Orthorhombic FeCu3PtPd4 from first principles

FeCu3PtPd4 was derived from FePt4Pd4 (I4/mmm; itself a constructed crystal) by replacing 75% of the Pt by Cu in an ordered pattern.

How was it computed?
We optimised the atoms and lattice with plane-wave r2SCAN in VASP, keeping the symmetry. For comparison we relaxed it with PBEsol (VASP).

Computing times, on virtual CPUs of a shared Intel Xeon server
Method | k-points | One run
r2SCAN (VASP) | 10×10×10 | not given
r2SCAN (GPAW) | 10×10×10 | 45 min on 8 CPUs
PBEsol (VASP) | 10×10×10 | not given
One run is the wall time to compute the 9-atom cell from scratch, at fixed geometry with those k-points, plus any analysis of its bands, orbitals and charges, which differs between methods.

The density of states is a broadened average over interpolated bands, and can be 20% or more from the value at the Fermi level itself. The spins were started parallel, and another order may lie lower.

Where are the atoms?
The crystal is orthorhombic (Fmm2). Its primitive cell in extended XYZ format, in Å:
9
Lattice="-3.8609 3.8609 1.9514 3.8609 -3.8609 1.9514 4.0857 4.0857 -1.9514" pbc="T T T"
Fe 3.838 -3.838 1.951
Pd 2.511 0.101 0
Pd 1.48 3.968 1.951
Pd 0.118 2.606 0
Pd 3.984 1.575 1.951
Cu 2.74 2.706 0
Cu 1.38 1.346 1.951
Cu 1.274 -1.274 1.951
Pt -1.206 1.206 1.951

What does the calculation predict?
Property | Method and value
Formation energy (eV/atom) | r2SCAN gives −0.150, PBEsol gives −0.102
Spin moment per atom (μB) | r2SCAN gives 0.49, PBEsol gives 0.47
Volume per atom (Å³) | r2SCAN gives 13.68, PBEsol gives 13.33
Density of states within 0.4 eV of E_F (states/eV per atom) | r2SCAN gives 0.52, PBEsol gives 0.68

It has no band gap in r2SCAN. The machine-learned potential SevenNet-0 has no result, as it relaxes the crystal to another structure.

What is known of its stability?
Its r2SCAN energy of mixing from FePt4Pd4 and FeCu4Pd4 in the I4/mmm structure is −29 meV/atom.